Relaxed surfaces of Ni3Sn4 (C2/m)

Miller indices refer to the conventional cell with roughly a = 12.2 Å, b = 4.1 Å, c = 5.2 Å, beta = 105.0°. A slab's termination, or an adsorbate's site, needn't be the most stable one. Unless it was free, the lattice is the bulk crystal's, which may come from another functional.

A (001) slab with N added as an adsorbate (NNi12Sn16), relaxed in RPBE with the first 16 atoms held:
29
Lattice="2.0691 6.2068 0 -8.2762 0 0 0 0 22.8772" pbc="T T F"
Sn -6.207 1.942 6.003
Sn -2.069 1.942 6.003
Ni -4.138 3.566 6.164
Ni 0 3.566 6.164
Sn -6.207 5.2 6.557
Sn -2.069 5.2 6.557
Ni -4.138 1.375 7.582
Ni 0 1.375 7.582
Sn -4.138 3.771 8.672
Sn 0 3.771 8.672
Sn -6.207 0.911 9.157
Sn -2.069 0.911 9.157
Ni -6.207 5.4 9.322
Ni -2.069 5.4 9.322
Ni -4.138 4.946 11.055
Ni 0 4.946 11.055
Sn -6.224 3.199 11.237
Sn -2.017 3.229 11.167
Sn -4.152 0.442 11.629
Sn 0.018 0.316 11.76
Ni -4.048 2.802 12.719
Ni -0.022 2.666 12.895
Sn -0.284 5.086 13.773
Sn -3.946 5.114 13.856
Ni -4.259 0.736 14.175
Ni -0.196 0.233 14.307
Sn -2.077 2.099 14.364
Sn -6.158 2.647 14.469
N -5.833 4.809 14.871

A (001) slab with N added as an adsorbate (NNi12Sn16), relaxed in RPBE with the first 16 atoms held:
29
Lattice="2.0691 6.2068 0 -8.2762 0 0 0 0 22.8772" pbc="T T F"
Sn -6.207 1.942 6.003
Sn -2.069 1.942 6.003
Ni -4.138 3.566 6.164
Ni 0 3.566 6.164
Sn -6.207 5.2 6.557
Sn -2.069 5.2 6.557
Ni -4.138 1.375 7.582
Ni 0 1.375 7.582
Sn -4.138 3.771 8.672
Sn 0 3.771 8.672
Sn -6.207 0.911 9.157
Sn -2.069 0.911 9.157
Ni -6.207 5.4 9.322
Ni -2.069 5.4 9.322
Ni -4.138 4.946 11.055
Ni 0 4.946 11.055
Sn -6.186 3.21 11.194
Sn -2.086 3.189 11.259
Sn -4.148 0.359 11.744
Sn 0.01 0.352 11.709
Ni 0.033 2.686 12.791
Ni -4.164 2.795 12.855
Sn 0.1 5.006 13.701
Sn -4.207 5.23 13.826
Ni -3.868 0.629 14.289
Ni -0.256 0.653 14.313
Sn -6.189 2.047 14.416
Sn -2.101 2.815 14.746
N -2.081 0.621 14.908

A (001) slab with N added as an adsorbate (NNi12Sn16), relaxed in RPBE with the first 16 atoms held:
29
Lattice="2.0691 6.2068 0 -8.2762 0 0 0 0 22.8772" pbc="T T F"
Sn -6.207 1.942 6.003
Sn -2.069 1.942 6.003
Ni -4.138 3.566 6.164
Ni 0 3.566 6.164
Sn -6.207 5.2 6.557
Sn -2.069 5.2 6.557
Ni -4.138 1.375 7.582
Ni 0 1.375 7.582
Sn -4.138 3.771 8.672
Sn 0 3.771 8.672
Sn -6.207 0.911 9.157
Sn -2.069 0.911 9.157
Ni -6.207 5.4 9.322
Ni -2.069 5.4 9.322
Ni -4.138 4.946 11.055
Ni 0 4.946 11.055
Sn -2.076 3.246 11.271
Sn -6.202 3.251 11.274
Sn -4.12 0.381 11.677
Sn -0.024 0.4 11.695
Ni 0.004 2.775 12.804
Ni -4.14 2.868 12.899
Sn -0.027 5.179 13.828
Sn -4.131 5.307 13.799
Ni -4.121 0.607 14.186
Ni -0.028 0.592 14.215
N -4.151 2.392 14.729
Sn -1.924 2.349 14.852
Sn -6.377 2.369 14.85

A (001) slab with H added as an adsorbate (HNi12Sn16), relaxed in RPBE with the first 16 atoms held:
29
Lattice="2.0691 6.2068 0 -8.2762 0 0 0 0 22.8772" pbc="T T F"
Sn -6.207 1.942 6.003
Sn -2.069 1.942 6.003
Ni -4.138 3.566 6.164
Ni 0 3.566 6.164
Sn -6.207 5.2 6.557
Sn -2.069 5.2 6.557
Ni -4.138 1.375 7.582
Ni 0 1.375 7.582
Sn -4.138 3.771 8.672
Sn 0 3.771 8.672
Sn -6.207 0.911 9.157
Sn -2.069 0.911 9.157
Ni -6.207 5.4 9.322
Ni -2.069 5.4 9.322
Ni -4.138 4.946 11.055
Ni 0 4.946 11.055
Sn -6.214 3.217 11.223
Sn -2.058 3.213 11.219
Sn 0 0.349 11.697
Sn -4.137 0.402 11.674
Ni 0.006 2.7 12.842
Ni -4.136 2.762 12.804
Sn -4.041 5.111 13.819
Sn -0.077 5.097 13.806
Ni 0.009 0.462 14.223
Ni -4.129 0.561 14.202
Sn -6.201 2.157 14.382
Sn -2.063 2.155 14.393
H -6.136 5.371 15.004

A (001) slab with H added as an adsorbate (HNi12Sn16), relaxed in RPBE with the first 16 atoms held:
29
Lattice="2.0691 6.2068 0 -8.2762 0 0 0 0 22.8772" pbc="T T F"
Sn -6.207 1.942 6.003
Sn -2.069 1.942 6.003
Ni -4.138 3.566 6.164
Ni 0 3.566 6.164
Sn -6.207 5.2 6.557
Sn -2.069 5.2 6.557
Ni -4.138 1.375 7.582
Ni 0 1.375 7.582
Sn -4.138 3.771 8.672
Sn 0 3.771 8.672
Sn -6.207 0.911 9.157
Sn -2.069 0.911 9.157
Ni -6.207 5.4 9.322
Ni -2.069 5.4 9.322
Ni -4.138 4.946 11.055
Ni 0 4.946 11.055
Sn -6.206 3.235 11.205
Sn -2.069 3.232 11.239
Sn -4.131 0.374 11.695
Sn -0.006 0.37 11.694
Ni -4.158 2.777 12.83
Ni 0.025 2.775 12.821
Sn -4.142 5.164 13.823
Sn 0.006 5.156 13.808
Ni -4.152 0.574 14.2
Ni 0.02 0.584 14.198
Sn -2.066 2.15 14.341
Sn -6.205 2.266 14.451
H -6.206 3.008 16.051

A (001) slab with OH added as an adsorbate (HNi12OSn16), relaxed in RPBE with the first 16 atoms held:
30
Lattice="2.0691 6.2068 0 -8.2762 0 0 0 0 22.8772" pbc="T T F"
Sn -6.207 1.942 6.003
Sn -2.069 1.942 6.003
Ni -4.138 3.566 6.164
Ni 0 3.566 6.164
Sn -6.207 5.2 6.557
Sn -2.069 5.2 6.557
Ni -4.138 1.375 7.582
Ni 0 1.375 7.582
Sn -4.138 3.771 8.672
Sn 0 3.771 8.672
Sn -6.207 0.911 9.157
Sn -2.069 0.911 9.157
Ni -6.207 5.4 9.322
Ni -2.069 5.4 9.322
Ni -4.138 4.946 11.055
Ni 0 4.946 11.055
Sn -6.208 3.237 11.191
Sn -2.068 3.233 11.226
Sn -4.133 0.375 11.696
Sn -0.004 0.37 11.691
Ni -4.152 2.784 12.828
Ni 0.018 2.779 12.825
Sn -4.134 5.166 13.824
Sn -0.007 5.155 13.814
Ni -4.138 0.585 14.205
Ni -0.006 0.575 14.189
Sn -2.065 2.169 14.337
Sn -6.216 2.218 14.402
O -6.406 2.966 16.298
H -5.555 2.945 16.769

A (001) slab with OH added as an adsorbate (HNi12OSn16), relaxed in RPBE with the first 16 atoms held:
30
Lattice="2.0691 6.2068 0 -8.2762 0 0 0 0 22.8772" pbc="T T F"
Sn -6.207 1.942 6.003
Sn -2.069 1.942 6.003
Ni -4.138 3.566 6.164
Ni 0 3.566 6.164
Sn -6.207 5.2 6.557
Sn -2.069 5.2 6.557
Ni -4.138 1.375 7.582
Ni 0 1.375 7.582
Sn -4.138 3.771 8.672
Sn 0 3.771 8.672
Sn -6.207 0.911 9.157
Sn -2.069 0.911 9.157
Ni -6.207 5.4 9.322
Ni -2.069 5.4 9.322
Ni -4.138 4.946 11.055
Ni 0 4.946 11.055
Sn -6.197 3.221 11.207
Sn -2.079 3.226 11.208
Sn -0.018 0.433 11.646
Sn -4.149 0.318 11.759
Ni -4.114 2.704 12.824
Ni -0.015 2.797 12.787
Sn 0.129 5.16 13.767
Sn -4.409 5.02 13.875
Ni 0.029 0.618 14.178
Ni -4.102 0.578 14.31
Sn -6.213 2.189 14.37
Sn -2.051 2.189 14.403
O -2.725 5.313 15.423
H -3.128 5.687 16.228

A (001) slab with OH added as an adsorbate (HNi12OSn16), relaxed in RPBE with the first 16 atoms held:
30
Lattice="2.0691 6.2068 0 -8.2762 0 0 0 0 22.8772" pbc="T T F"
Sn -6.207 1.942 6.003
Sn -2.069 1.942 6.003
Ni -4.138 3.566 6.164
Ni 0 3.566 6.164
Sn -6.207 5.2 6.557
Sn -2.069 5.2 6.557
Ni -4.138 1.375 7.582
Ni 0 1.375 7.582
Sn -4.138 3.771 8.672
Sn 0 3.771 8.672
Sn -6.207 0.911 9.157
Sn -2.069 0.911 9.157
Ni -6.207 5.4 9.322
Ni -2.069 5.4 9.322
Ni -4.138 4.946 11.055
Ni 0 4.946 11.055
Sn -6.189 3.223 11.212
Sn -2.089 3.221 11.208
Sn 0.021 0.429 11.643
Sn -4.123 0.32 11.763
Ni -4.149 2.711 12.847
Ni -0.001 2.782 12.767
Sn -4.259 5.134 13.761
Sn 0.274 5.042 13.885
Ni -0.004 0.615 14.18
Ni -4.174 0.568 14.312
Sn -2.062 2.173 14.341
Sn -6.218 2.2 14.444
O -1.419 5.305 15.431
H -1.016 5.683 16.235
